Relaxed point defects in MgInPSe (R3m)

Each is one defect in a periodic cell, named by the atoms that it adds and removes. Nearby atoms may have rearranged, and its site needn't be the most stable one. Unless it was free, the lattice is the bulk crystal's, which may come from another functional.

Mg in place of one Se atom (In12Mg13P12Se11, charge +2), relaxed in r2SCAN+rVV10:
48
Lattice="-8.3514 2.4109 -6.8727 -2.0879 -8.438 -6.8727 -10.4393 1.2054 6.8727" pbc="T T T"
P -10.476 -5.957 -11.27
In -10.499 -3.541 -10.503
Se -8.38 0.093 -7.914
Se -6.356 -3.595 -7.84
Se -10.366 -3.467 -7.825
Se -4.314 -7.226 -7.692
Se -14.739 -3.69 -7.669
Mg -17.301 -4.496 -7.24
Mg -12.313 -4.666 -6.867
Mg -6.357 -1.181 -6.942
Mg -10.464 -1.061 -6.901
Mg -8.406 -4.803 -6.804
Mg -4.337 -4.79 -6.847
Mg -14.909 -5.977 -6.227
P -16.765 -4.79 -4.568
P -18.855 -1.179 -4.484
P -6.356 -1.168 -4.424
P -14.68 -1.148 -4.373
P -10.495 -1.148 -4.371
P -12.6 2.48 -4.371
P -12.543 -4.878 -4.306
P -4.263 -4.761 -4.336
P -8.506 -4.811 -4.246
In -16.767 -2.372 -3.655
In -12.595 -2.395 -3.701
In -6.357 -5.967 -3.571
In -8.413 -2.372 -3.579
In -4.256 -2.326 -3.637
In -6.315 1.228 -3.639
In -14.69 1.27 -3.636
In -10.517 1.272 -3.63
In -14.684 -5.929 -3.373
In -10.486 -5.994 -3.027
Se -12.624 -2.632 -1.011
Se -4.253 -2.393 -0.961
Se -6.372 1.274 -0.964
Se -8.422 -2.328 -0.889
Se -14.662 1.315 -0.885
Se -10.647 1.316 -0.858
Mg -12.615 -0.303 -0.165
Mg -10.462 -3.634 -0.126
Mg -6.338 -3.579 -0.02
Mg -4.374 -0.02 -0.012
Mg -0.106 0.009 -0.042
Mg -8.456 0.127 0.032
P -12.623 0.146 2.377
P -8.399 0.173 2.569
In -10.483 -1.128 3.13

Mg in place of one Se atom (In12Mg13P12Se11, charge +4), relaxed in r2SCAN+rVV10:
48
Lattice="-8.3514 2.4109 -6.8727 -2.0879 -8.438 -6.8727 -10.4393 1.2054 6.8727" pbc="T T T"
P -10.421 -5.99 -11.036
In -10.495 -3.556 -10.404
Se -6.195 -3.576 -7.755
Se -14.632 -3.498 -7.814
Se -8.287 0.021 -7.809
Se -4.117 -7.156 -7.736
Se -10.385 -3.566 -7.747
Mg -12.523 -4.666 -6.946
Mg -8.282 -4.729 -6.89
Mg -4.149 -4.771 -6.811
Mg -10.507 -1.232 -6.83
Mg -6.242 -1.302 -6.69
Mg -16.057 -5.055 -6.52
Mg -9.015 2.068 -6.456
P -12.631 -4.702 -4.393
P -14.606 -1.195 -4.389
P -12.417 2.482 -4.382
P -4.188 -4.756 -4.314
P -8.31 -4.72 -4.345
P -18.796 -1.255 -4.34
P -10.408 -1.085 -4.334
P -16.721 -4.766 -4.202
P -6.268 -1.151 -4.236
In -10.473 -5.829 -4.126
In -14.45 1.204 -3.808
In -6.258 -5.992 -3.595
In -12.476 -2.299 -3.607
In -14.619 -5.996 -3.481
In -4.215 -2.39 -3.483
In -16.662 -2.337 -3.519
In -8.376 -2.319 -3.542
In -6.255 1.227 -3.454
In -10.425 1.26 -3.385
Mg -16.725 2.389 -1.878
Se -12.539 -2.399 -0.943
Se -8.32 -2.355 -0.874
Se -14.686 1.294 -0.945
Se -4.113 -2.307 -0.846
Se -10.525 1.288 -0.757
Se -6.288 1.285 -0.8
Mg -8.378 0.066 -0.082
Mg -6.208 -3.526 -0.022
Mg -12.558 -0.046 -0.006
Mg -4.181 0.117 -0.034
Mg -10.431 -3.227 0.115
P -12.644 0.086 2.496
P -8.372 0.045 2.558
In -10.632 -1.24 3.106

Mg in place of one Se atom (In12Mg13P12Se11, charge -2), loosely relaxed in r2SCAN+rVV10:
48
Lattice="-8.3514 2.4109 -6.8727 -2.0879 -8.438 -6.8727 -10.4393 1.2054 6.8727" pbc="T T T"
P -10.477 -6.026 -11.155
In -10.388 -3.606 -10.427
Se -4.042 -7.225 -7.769
Se -14.599 -3.633 -7.772
Se -6.323 -3.635 -7.769
Se -10.415 -3.547 -7.734
Se -8.236 0.262 -7.688
Mg -16.91 -4.784 -7.028
Mg -12.523 -4.821 -6.911
Mg -4.218 -4.793 -6.856
Mg -10.312 -1.082 -6.902
Mg -8.4 -4.888 -6.832
Mg -20.133 -4.499 -6.693
P -12.554 -4.855 -4.43
P -16.796 -4.81 -4.438
P -10.424 -1.204 -4.385
P -14.691 -1.136 -4.409
P -12.537 2.424 -4.36
P -8.401 -4.907 -4.332
P -4.139 -4.817 -4.342
P -6.301 -1.222 -4.337
P -18.796 -1.106 -4.3
In -12.601 -2.375 -3.816
In -14.729 -6.002 -3.749
In -6.26 -5.986 -3.586
In -8.373 -2.516 -3.577
In -16.742 -2.408 -3.602
In -4.178 -2.399 -3.594
In -10.479 1.193 -3.558
In -14.696 1.279 -3.596
In -6.303 1.199 -3.547
In -9.926 -6.276 -2.595
Mg -12.324 -4.918 -1.959
Se -12.53 -2.484 -0.995
Se -8.486 -2.575 -0.88
Se -4.148 -2.4 -0.897
Se -14.577 1.123 -0.904
Se -6.258 1.12 -0.868
Se -10.436 1.166 -0.878
Mg -6.287 -3.624 -0.057
Mg -12.52 -0.079 -0.024
Mg -8.384 -0.125 0.027
Mg -16.704 0.015 -0.009
Mg -4.088 0.019 -0.005
Mg -10.422 -4.194 0.096
P -12.526 -0.026 2.493
P -8.366 0.161 2.511
In -10.36 -1.109 3.352

Mg in place of one Se atom (In12Mg13P12Se11, charge -4), relaxed in r2SCAN+rVV10:
48
Lattice="-8.3514 2.4109 -6.8727 -2.0879 -8.438 -6.8727 -10.4393 1.2054 6.8727" pbc="T T T"
P -10.454 -6.038 -11.432
In -10.413 -3.603 -10.581
Se -10.397 -3.677 -7.877
Se -14.383 -3.63 -7.862
Se -4.356 -7.267 -7.76
Se -6.272 -3.621 -7.83
Se -8.473 -0.141 -7.766
Mg -16.604 -4.791 -7.234
Mg -10.534 -1.293 -6.892
Mg -12.433 -4.873 -6.769
Mg -8.339 -4.816 -6.784
Mg -18.764 -3.614 -5.911
P -16.637 -4.82 -4.54
P -18.759 -1.159 -4.543
P -4.176 -4.822 -4.431
P -14.583 -1.187 -4.419
P -10.465 -1.244 -4.383
P -6.267 -1.206 -4.433
P -12.577 2.409 -4.381
P -12.264 -4.972 -4.287
P -8.576 -4.953 -4.277
In -6.362 -5.961 -3.69
In -12.539 -2.563 -3.693
In -8.346 -2.529 -3.694
In -16.666 -2.391 -3.666
In -4.151 -2.394 -3.664
In -6.234 1.221 -3.71
In -14.755 1.271 -3.689
In -14.493 -5.932 -3.64
In -10.452 1.2 -3.586
In -10.459 -6.056 -1.825
Se -12.58 -2.364 -0.984
Se -4.238 -2.443 -0.952
Se -8.254 -2.213 -0.991
Se -14.594 1.126 -0.982
Se -6.3 1.271 -1.006
Se -10.481 1.179 -0.848
Mg -10.364 -3.566 -0.362
Mg -14.586 -3.65 -0.08
Mg -6.36 -3.671 -0.068
Mg -16.719 0.044 -0.082
Mg -12.559 -0.026 -0.002
Mg -4.302 -0.034 -0.017
Mg -8.35 0.097 0.105
P -12.502 0.009 2.498
P -8.353 0.295 2.588
In -10.295 -1.161 3.23
Mg -10.495 1.172 6.524

Mg in place of one Se atom (In12Mg13P12Se11, charge +1, atomic moments summing to 0.4 μB), relaxed in r2SCAN+rVV10:
48
Lattice="-8.3514 2.4109 -6.8727 -2.0879 -8.438 -6.8727 -10.4393 1.2054 6.8727" pbc="T T T"
P -10.497 -5.987 -11.243
In -10.494 -3.551 -10.54
Se -6.336 -3.597 -7.856
Se -10.369 -3.452 -7.854
Se -8.355 0.098 -7.911
Se -14.822 -3.667 -7.69
Se -4.142 -7.292 -7.573
Mg -12.386 -4.62 -6.99
Mg -17.387 -4.548 -7.047
Mg -20.648 -4.771 -6.9
Mg -4.308 -4.81 -6.863
Mg -10.445 -1.041 -6.911
Mg -8.401 -4.798 -6.848
Mg -14.856 -5.935 -6.114
P -12.676 -4.861 -4.451
P -16.719 -4.831 -4.448
P -10.522 -1.161 -4.384
P -6.366 -1.16 -4.42
P -14.715 -1.103 -4.383
P -12.613 2.482 -4.35
P -8.518 -4.797 -4.316
P -4.273 -4.761 -4.343
In -16.793 -2.365 -3.682
In -12.65 -2.402 -3.738
In -6.393 -5.95 -3.583
In -8.426 -2.379 -3.595
In -4.26 -2.325 -3.648
In -6.325 1.235 -3.614
In -14.726 1.315 -3.604
In -10.533 1.255 -3.615
In -14.686 -5.951 -3.255
In -10.586 -5.84 -3.063
Se -12.613 -2.622 -1.04
Se -4.254 -2.385 -0.961
Se -8.482 -2.354 -0.903
Se -6.334 1.241 -0.934
Se -10.624 1.305 -0.855
Se -14.625 1.31 -0.849
Mg -10.49 -3.869 -0.273
Mg -12.602 -0.294 -0.152
Mg -16.775 0.028 -0.069
Mg -6.371 -3.557 -0.035
Mg -4.292 -0.009 0.01
Mg -8.447 0.103 0.055
P -10.519 -3.592 2.302
P -12.618 0.146 2.399
P -8.421 0.234 2.591
In -10.47 -1.145 3.122

Mg in place of one Se atom (In12Mg13P12Se11, charge -1, atomic moments summing to 0.3 μB), relaxed in r2SCAN+rVV10:
48
Lattice="-8.3514 2.4109 -6.8727 -2.0879 -8.438 -6.8727 -10.4393 1.2054 6.8727" pbc="T T T"
P -10.472 -6.007 -11.142
In -10.409 -3.594 -10.386
Se -4.108 -7.201 -7.858
Se -14.527 -3.633 -7.76
Se -6.337 -3.647 -7.768
Se -10.394 -3.537 -7.711
Se -8.239 0.257 -7.697
Mg -16.74 -4.867 -7.095
Mg -12.46 -4.837 -6.888
Mg -4.236 -4.793 -6.856
Mg -6.274 -1.208 -6.881
Mg -10.321 -1.073 -6.894
Mg -8.402 -4.89 -6.788
Mg -20.372 -4.505 -6.718
P -16.834 -4.786 -4.51
P -12.494 -4.891 -4.389
P -14.686 -1.169 -4.412
P -10.414 -1.195 -4.378
P -12.541 2.432 -4.362
P -8.429 -4.912 -4.271
P -4.144 -4.818 -4.346
P -6.307 -1.231 -4.339
P -18.81 -1.114 -4.276
In -14.731 -5.986 -3.836
In -12.58 -2.385 -3.837
In -6.258 -5.983 -3.579
In -16.745 -2.409 -3.597
In -4.186 -2.401 -3.592
In -14.683 1.246 -3.616
In -10.484 1.202 -3.57
In -6.304 1.185 -3.56
In -8.377 -2.505 -3.55
In -9.84 -6.378 -2.533
Mg -12.33 -4.935 -1.934
Se -12.539 -2.483 -1.001
Se -8.479 -2.544 -0.853
Se -4.15 -2.399 -0.901
Se -14.564 1.064 -0.92
Se -6.252 1.145 -0.884
Se -10.421 1.174 -0.892
Mg -6.282 -3.621 -0.058
Mg -12.486 -0.079 -0.023
Mg -8.363 -0.086 0.03
Mg -4.111 0.013 -0.009
Mg -10.511 -3.992 0.112
P -12.533 -0.026 2.491
P -8.358 0.164 2.534
In -10.368 -1.097 3.345

Mg in place of one Se atom (In12Mg13P12Se11, charge -3, atomic moments summing to 0.4 μB), loosely relaxed in r2SCAN+rVV10:
48
Lattice="-8.3514 2.4109 -6.8727 -2.0879 -8.438 -6.8727 -10.4393 1.2054 6.8727" pbc="T T T"
P -10.495 -6.061 -11.401
In -10.446 -3.632 -10.542
Se -4.299 -7.266 -7.832
Se -10.401 -3.659 -7.845
Se -14.394 -3.648 -7.827
Se -6.288 -3.632 -7.842
Se -8.44 -0.092 -7.834
Mg -16.594 -4.881 -7.255
Mg -10.498 -1.254 -6.899
Mg -8.339 -4.819 -6.788
Mg -12.42 -4.877 -6.73
Mg -18.753 -3.595 -5.932
P -16.699 -4.819 -4.556
P -18.792 -1.206 -4.551
P -4.182 -4.836 -4.432
P -14.59 -1.194 -4.43
P -10.466 -1.249 -4.379
P -6.281 -1.204 -4.433
P -12.577 2.405 -4.381
P -8.525 -4.927 -4.276
P -12.285 -5.001 -4.226
In -14.537 -5.954 -3.7
In -6.34 -5.982 -3.658
In -12.551 -2.565 -3.686
In -8.347 -2.507 -3.659
In -16.67 -2.391 -3.664
In -4.182 -2.413 -3.657
In -6.276 1.208 -3.673
In -14.759 1.258 -3.688
In -10.477 1.181 -3.569
In -10.206 -5.891 -1.967
Se -4.222 -2.441 -0.956
Se -12.63 -2.335 -0.99
Se -8.264 -2.213 -0.954
Se -14.599 1.076 -0.992
Se -6.282 1.255 -0.975
Se -10.462 1.187 -0.848
Mg -10.435 -3.494 -0.378
Mg -14.61 -3.656 -0.084
Mg -6.342 -3.667 -0.075
Mg -16.734 0.023 -0.086
Mg -12.546 -0.012 -0.004
Mg -4.247 -0.03 -0.028
Mg -8.342 0.111 0.141
P -12.533 -0.006 2.493
P -8.382 0.295 2.643
In -10.334 -1.176 3.171
Mg -10.444 1.201 6.56

Mg in place of one P atom (In12Mg13P11Se12, charge +1), relaxed in r2SCAN+rVV10:
48
Lattice="-8.3514 2.4109 -6.8727 -2.0879 -8.438 -6.8727 -10.4393 1.2054 6.8727" pbc="T T T"
In -10.815 -4.026 -10.255
Se -6.214 -3.713 -7.724
Se -14.645 -3.587 -7.702
Se -8.286 -0.013 -7.688
Se -10.462 -3.542 -7.604
Se -3.934 -7.376 -7.514
Mg -8.377 -4.86 -6.901
Mg -16.703 -4.847 -6.85
Mg -4.094 -4.845 -6.766
Mg -6.177 -1.31 -6.8
Mg -14.633 -1.181 -6.813
Mg -12.547 -4.709 -6.694
Mg -10.442 -1.113 -6.723
Mg -8.176 2.207 -6.02
P -16.816 -4.839 -4.321
P -4.158 -4.751 -4.253
P -8.351 -4.738 -4.346
P -18.967 -1.634 -4.293
P -6.181 -1.305 -4.297
P -14.606 -1.175 -4.275
P -12.551 2.523 -4.322
P -10.337 -0.854 -4.197
P -12.512 -4.671 -4.141
In -6.556 1.166 -3.836
In -10.369 -5.986 -3.657
In -14.716 -5.821 -3.553
In -6.273 -5.918 -3.52
In -16.673 -2.454 -3.505
In -8.356 -2.318 -3.503
In -14.569 1.236 -3.465
In -4.097 -2.375 -3.419
In -12.419 -2.175 -3.42
In -10.28 1.693 -3.414
Se -6.336 1.205 -1.022
Se -10.589 -6.203 -0.83
Se -8.419 -2.456 -0.797
Se -4.178 -2.364 -0.767
Se -14.554 1.168 -0.794
Se -12.487 -2.329 -0.747
Se -10.378 1.33 -0.746
Mg -10.494 -3.74 0.04
Mg -4.217 0.083 0
Mg -8.329 -0.014 0.069
Mg -12.427 0.08 0.168
P -8.422 -0.088 2.658
P -12.37 0.08 2.756
In -10.48 -1.642 3.214
Mg -10.502 0.986 4.644

Mg in place of one P atom (In12Mg13P11Se12, charge +3), loosely relaxed in r2SCAN+rVV10:
48
Lattice="-8.3514 2.4109 -6.8727 -2.0879 -8.438 -6.8727 -10.4393 1.2054 6.8727" pbc="T T T"
Mg -10.487 -6.06 -12.937
In -10.509 -3.559 -10.265
Se -14.661 -3.623 -7.674
Se -10.455 -3.642 -7.658
Se -4.063 -7.293 -7.627
Se -6.237 -3.598 -7.645
Se -8.347 0.127 -7.64
Mg -16.784 -4.809 -6.892
Mg -12.581 -4.81 -6.753
Mg -8.332 -4.819 -6.824
Mg -14.627 -1.215 -6.811
Mg -10.443 -1.176 -6.827
P -8.295 -4.799 -4.294
P -4.186 -4.799 -4.298
P -16.922 -4.704 -4.336
P -18.776 -1.442 -4.341
P -14.573 -1.188 -4.278
P -10.377 -1.168 -4.304
P -6.254 -1.206 -4.299
P -12.441 2.428 -4.308
P -12.575 -4.805 -4.185
In -10.354 -5.987 -3.635
In -14.856 -5.876 -3.64
In -6.24 -6.038 -3.461
In -8.332 -2.398 -3.465
In -4.135 -2.373 -3.453
In -10.334 1.244 -3.502
In -16.604 -2.367 -3.39
In -12.477 -2.338 -3.433
In -14.512 1.2 -3.431
In -6.36 1.162 -3.431
Se -10.674 -6.161 -0.784
Se -8.376 -2.452 -0.804
Se -4.188 -2.418 -0.818
Se -12.497 -2.35 -0.778
Se -14.546 1.202 -0.777
Se -6.299 1.204 -0.807
Se -10.35 1.253 -0.843
Mg -10.469 -3.689 -0.027
Mg -4.161 -0.014 0.038
Mg -14.556 -3.605 0.055
Mg -8.359 -0.055 0.113
Mg -16.665 0.049 0.057
Mg -12.425 0.058 0.109
P -8.342 -0.057 2.678
P -12.418 0.06 2.7
In -10.411 -1.476 3.235
Mg -10.575 1.139 4.617

Mg in place of one P atom (In12Mg13P11Se12, charge +5), relaxed in r2SCAN+rVV10:
48
Lattice="-8.3514 2.4109 -6.8727 -2.0879 -8.438 -6.8727 -10.4393 1.2054 6.8727" pbc="T T T"
In -10.4 -2.883 -10.458
Mg -10.456 -6.052 -8.729
Se -10.437 -3.707 -7.88
Se -4.285 -7.197 -7.837
Se -14.65 -3.585 -7.779
Se -6.187 -3.565 -7.77
Se -8.379 -0.111 -7.839
Mg -16.723 -4.815 -6.964
Mg -10.504 -1.155 -6.935
Mg -12.684 -4.78 -6.819
Mg -8.182 -4.726 -6.821
P -4.254 -4.82 -4.474
P -6.307 -1.262 -4.47
P -12.473 -4.864 -4.361
P -8.317 -4.802 -4.355
P -16.594 -4.695 -4.445
P -10.426 -1.383 -4.449
P -18.637 -1.169 -4.449
P -14.579 -1.18 -4.389
In -4.172 -2.403 -3.675
In -11.113 0.81 -3.658
In -14.569 -6.02 -3.644
In -10.372 -5.988 -3.555
In -12.587 -2.484 -3.595
In -5.603 0.882 -3.584
In -14.702 1.194 -3.585
In -6.272 -5.991 -3.497
In -8.327 -2.439 -3.497
In -16.612 -2.348 -3.494
Se -10.4 1.218 -1.053
Se -12.47 -2.38 -0.955
Se -4.214 -2.436 -1.006
Se -6.329 1.246 -0.998
Se -10.471 -6.046 -0.894
Se -8.344 -2.466 -0.906
Se -14.558 1.245 -0.946
Mg -14.532 -3.586 -0.125
Mg -10.454 -3.637 -0.096
Mg -4.152 -0.09 -0.056
Mg -16.639 0.067 -0.12
Mg -6.258 -3.614 -0.016
Mg -12.597 -0.041 -0.006
Mg -8.381 -0.17 0.062
P -4.314 0.097 2.431
P -12.522 0.009 2.481
P -8.358 0.067 2.517
In -10.415 -1.164 3.226
Mg -10.524 1.157 6.139

Mg in place of one P atom (In12Mg13P11Se12, charge -1), loosely relaxed in r2SCAN+rVV10:
48
Lattice="-8.3514 2.4109 -6.8727 -2.0879 -8.438 -6.8727 -10.4393 1.2054 6.8727" pbc="T T T"
Mg -10.416 -6.015 -12.955
In -10.353 -3.706 -11.034
Mg -10.525 -6.076 -9.387
Se -10.472 -3.787 -7.944
Se -14.567 -3.611 -7.795
Se -6.31 -3.644 -7.793
Se -4.095 -7.309 -7.573
Se -8.38 0.107 -7.576
Mg -10.45 -1.322 -6.98
Mg -4.215 -4.816 -6.876
Mg -6.28 -1.241 -6.879
Mg -16.631 -4.795 -6.845
Mg -12.55 -4.845 -6.771
Mg -8.383 -4.84 -6.811
P -10.516 -1.337 -4.462
P -12.682 2.413 -4.461
P -4.162 -4.772 -4.376
P -6.215 -1.222 -4.379
P -16.521 -4.833 -4.328
P -8.333 -4.811 -4.283
P -14.618 -1.207 -4.343
P -18.709 -1.043 -4.332
P -12.487 -4.879 -4.247
In -6.298 1.322 -4.166
In -10.451 1.2 -4.051
In -6.199 -6.049 -3.635
In -12.562 -2.45 -3.55
In -16.722 -2.422 -3.615
In -4.185 -2.416 -3.582
In -8.341 -2.344 -3.637
In -14.67 1.195 -3.552
In -14.538 -6.075 -3.402
In -10.384 -5.994 -3.384
Se -6.429 1.264 -1.075
Se -10.408 1.226 -0.964
Se -12.524 -2.402 -0.867
Se -8.325 -2.369 -0.925
Se -4.172 -2.406 -0.9
Se -14.608 1.207 -0.869
Se -10.488 -6.055 -0.685
Mg -4.283 0.053 -0.106
Mg -10.382 -3.567 0.023
Mg -6.259 -3.611 -0.006
Mg -12.498 0.02 0.023
Mg -8.386 -0.005 0.1
P -12.515 0.007 2.563
P -8.381 0.067 2.624
In -10.441 -1.116 3.467

Mg in place of one P atom (In12Mg13P11Se12, charge -3), relaxed in r2SCAN+rVV10:
48
Lattice="-8.3514 2.4109 -6.8727 -2.0879 -8.438 -6.8727 -10.4393 1.2054 6.8727" pbc="T T T"
In -10.371 -4.245 -11.176
Mg -10.472 -6.045 -8.864
Se -4.234 -7.241 -7.788
Se -14.592 -3.609 -7.769
Se -6.248 -3.607 -7.786
Se -8.389 -0.044 -7.789
Se -10.448 -3.721 -7.652
Mg -16.689 -4.788 -6.866
Mg -14.605 -1.198 -6.862
Mg -4.189 -4.837 -6.819
Mg -10.467 -1.269 -6.843
Mg -6.284 -1.209 -6.823
Mg -12.58 -4.786 -6.682
Mg -8.288 -4.783 -6.724
Mg -8.405 2.382 -6.74
P -16.738 -4.833 -4.373
P -18.817 -1.227 -4.376
P -4.029 -4.893 -4.316
P -14.6 -1.198 -4.331
P -10.471 -1.163 -4.333
P -6.253 -1.043 -4.321
In -9.98 1.47 -4.282
In -6.776 1.578 -4.3
P -12.506 2.364 -4.33
P -12.545 -4.834 -4.208
P -8.265 -4.772 -4.239
In -16.726 -2.423 -3.658
In -6.149 -6.062 -3.644
In -14.694 -6.035 -3.572
In -10.381 -5.994 -3.564
In -4.269 -2.463 -3.647
In -8.326 -2.294 -3.648
In -12.5 -2.393 -3.548
In -14.584 1.217 -3.548
Se -10.455 -6.037 -0.916
Se -12.523 -2.393 -0.855
Se -8.334 -2.392 -0.9
Se -4.178 -2.409 -0.895
Se -14.597 1.202 -0.855
Se -6.359 1.253 -0.781
Se -10.37 1.247 -0.745
Mg -10.404 -3.619 0.004
Mg -12.49 0.022 0.037
Mg -4.246 0.012 0.034
Mg -8.349 -0.063 0.189
P -12.556 -0.016 2.541
P -8.369 -0.008 2.663
In -10.484 -1.266 3.299

Mg in place of one P atom (In12Mg13P11Se12, charge +2, atomic moments summing to 0.5 μB), loosely relaxed in r2SCAN+rVV10:
48
Lattice="-8.3514 2.4109 -6.8727 -2.0879 -8.438 -6.8727 -10.4393 1.2054 6.8727" pbc="T T T"
Mg -10.449 -6.029 -12.866
In -10.617 -3.819 -10.407
Se -14.661 -3.62 -7.677
Se -10.46 -3.627 -7.723
Se -6.252 -3.607 -7.689
Se -4.044 -7.282 -7.6
Se -8.331 0.148 -7.602
Mg -16.774 -4.817 -6.861
Mg -8.362 -4.827 -6.862
Mg -12.549 -4.771 -6.75
Mg -4.14 -4.786 -6.8
Mg -14.617 -1.207 -6.814
Mg -10.428 -1.194 -6.83
Mg -6.218 -1.188 -6.802
P -8.307 -4.801 -4.316
P -4.182 -4.754 -4.289
P -16.949 -4.748 -4.321
P -18.848 -1.45 -4.317
P -14.578 -1.19 -4.278
P -6.212 -1.249 -4.291
P -10.356 -1.136 -4.293
P -12.423 2.445 -4.293
P -12.574 -4.786 -4.177
In -10.359 -5.989 -3.64
In -14.863 -5.859 -3.614
In -6.226 -5.998 -3.482
In -16.652 -2.382 -3.453
In -8.309 -2.4 -3.483
In -6.531 1.149 -3.539
In -10.285 1.292 -3.472
In -4.11 -2.372 -3.441
In -12.464 -2.316 -3.435
In -14.494 1.204 -3.435
Se -6.286 1.195 -0.854
Se -10.659 -6.152 -0.776
Se -8.378 -2.452 -0.806
Se -4.17 -2.405 -0.794
Se -12.498 -2.341 -0.775
Se -14.54 1.196 -0.775
Se -10.331 1.268 -0.811
Mg -10.471 -3.678 0.015
Mg -4.165 0.008 0.043
Mg -8.318 -0.046 0.119
Mg -12.416 0.064 0.129
P -8.335 -0.065 2.69
P -12.391 0.078 2.721
In -10.411 -1.498 3.265
Mg -10.568 1.144 4.646

Mg in place of one P atom (In12Mg13P11Se12, charge -2, atomic moments summing to 0.4 μB), loosely relaxed in r2SCAN+rVV10:
48
Lattice="-8.3514 2.4109 -6.8727 -2.0879 -8.438 -6.8727 -10.4393 1.2054 6.8727" pbc="T T T"
Mg -10.413 -6.01 -13.652
In -10.457 -4.205 -11.241
Mg -10.439 -6.027 -8.85
Se -4.197 -7.24 -7.751
Se -14.587 -3.606 -7.776
Se -6.248 -3.607 -7.806
Se -8.37 -0.012 -7.753
Se -10.439 -3.713 -7.711
Mg -16.671 -4.79 -6.858
Mg -10.456 -1.257 -6.887
Mg -4.19 -4.808 -6.835
Mg -6.26 -1.223 -6.84
Mg -12.57 -4.758 -6.693
Mg -8.28 -4.779 -6.746
P -16.772 -4.845 -4.358
P -18.847 -1.25 -4.358
P -10.45 -1.183 -4.372
In -6.781 1.483 -4.366
P -12.509 2.391 -4.37
P -4.076 -4.855 -4.331
P -8.304 -4.794 -4.263
P -14.611 -1.203 -4.338
P -6.241 -1.103 -4.337
P -12.558 -4.812 -4.215
In -10.134 1.378 -3.916
In -16.74 -2.431 -3.66
In -14.703 -6.024 -3.555
In -10.415 -6.015 -3.572
In -6.177 -6.033 -3.636
In -4.232 -2.443 -3.624
In -8.313 -2.331 -3.639
In -12.509 -2.376 -3.54
In -14.571 1.202 -3.54
Se -10.416 -6.013 -0.922
Se -12.511 -2.379 -0.859
Se -8.33 -2.389 -0.906
Se -4.175 -2.408 -0.895
Se -14.58 1.207 -0.858
Se -6.349 1.255 -0.838
Se -10.366 1.25 -0.725
Mg -10.398 -3.602 0.014
Mg -6.256 -3.609 0.004
Mg -4.229 0.015 -0.011
Mg -12.495 0.021 0.065
Mg -8.32 -0.067 0.18
P -12.538 -0.005 2.566
P -8.354 -0.032 2.658
In -10.48 -1.28 3.316

Mg in place of one P atom (In12Mg13P11Se12, charge -4, atomic moments summing to 0.3 μB), loosely relaxed in r2SCAN+rVV10:
48
Lattice="-8.3514 2.4109 -6.8727 -2.0879 -8.438 -6.8727 -10.4393 1.2054 6.8727" pbc="T T T"
In -10.291 -4.233 -11.221
Mg -10.497 -6.055 -8.931
Se -4.258 -7.249 -7.804
Se -14.628 -3.623 -7.756
Se -8.407 -0.057 -7.805
Se -10.478 -3.729 -7.651
Se -6.26 -3.619 -7.745
Mg -16.734 -4.8 -6.858
Mg -4.195 -4.866 -6.789
Mg -10.482 -1.259 -6.827
Mg -14.629 -1.211 -6.846
Mg -6.315 -1.205 -6.796
Mg -12.601 -4.796 -6.689
Mg -8.323 -4.804 -6.738
Mg -8.435 2.368 -6.74
P -16.707 -4.801 -4.37
P -18.768 -1.217 -4.371
In -9.972 1.471 -4.371
P -3.991 -4.905 -4.294
P -8.236 -4.756 -4.257
P -14.563 -1.176 -4.321
P -10.449 -1.159 -4.326
P -6.245 -1.008 -4.301
In -6.735 1.637 -4.337
P -12.489 2.378 -4.322
P -12.523 -4.826 -4.222
In -14.669 -6.02 -3.588
In -10.347 -5.977 -3.6
In -6.125 -6.05 -3.634
In -4.277 -2.468 -3.641
In -16.678 -2.398 -3.625
In -8.304 -2.282 -3.638
In -12.465 -2.389 -3.537
In -14.566 1.248 -3.534
Se -10.483 -6.055 -0.959
Se -8.366 -2.417 -0.888
Se -4.211 -2.426 -0.885
Se -12.548 -2.406 -0.833
Se -14.626 1.186 -0.831
Se -6.384 1.231 -0.78
Se -10.394 1.239 -0.722
Mg -10.439 -3.656 0.013
Mg -4.246 -0.004 0.049
Mg -12.502 0.018 0.059
Mg -8.373 -0.073 0.176
P -12.554 -0.016 2.556
P -8.355 0.004 2.644
In -10.46 -1.255 3.283

In in place of one Se atom (In13Mg12P12Se11, charge +1), relaxed in r2SCAN+rVV10:
48
Lattice="-8.3514 2.4109 -6.8727 -2.0879 -8.438 -6.8727 -10.4393 1.2054 6.8727" pbc="T T T"
P -10.411 -6.033 -11.083
In -10.41 -3.616 -10.352
Se -4.336 -7.17 -7.849
Se -6.277 -3.625 -7.833
Se -14.487 -3.735 -7.721
Se -10.406 -3.643 -7.681
Se -8.323 0.079 -7.728
Mg -16.839 -4.707 -7.231
Mg -8.301 -4.895 -6.907
Mg -14.579 -1.304 -6.929
Mg -10.401 -1.228 -6.87
Mg -4.224 -4.765 -6.842
Mg -12.385 -4.896 -6.652
Mg -8.926 2.231 -6.574
P -16.729 -4.791 -4.602
P -8.215 -4.923 -4.406
P -14.55 -1.297 -4.418
P -6.235 -1.273 -4.381
P -4.085 -4.826 -4.341
P -10.36 -1.208 -4.344
P -12.461 2.367 -4.343
P -18.775 -1.177 -4.206
P -12.268 -4.979 -4.023
In -14.626 -5.983 -3.727
In -6.184 1.144 -3.669
In -8.315 -2.525 -3.628
In -16.657 -2.443 -3.632
In -12.45 -2.438 -3.641
In -4.131 -2.412 -3.567
In -14.556 1.095 -3.639
In -6.129 -6.059 -3.547
In -10.417 1.168 -3.448
In -9.851 -6.436 -3.149
In -11.702 -5.227 -1.284
Se -14.676 1.239 -0.972
Se -6.238 1.165 -0.992
Se -8.375 -2.555 -0.93
Se -4.147 -2.447 -0.896
Se -12.658 -2.211 -0.926
Se -10.396 1.18 -0.792
Mg -8.271 -0.088 -0.111
Mg -4.262 -0.059 0.017
Mg -16.687 -0.027 -0.027
Mg -12.601 0.18 0.02
Mg -10.555 -2.989 0.294
P -8.269 -0.106 2.394
P -12.486 0.001 2.525
In -10.366 -1.136 3.35
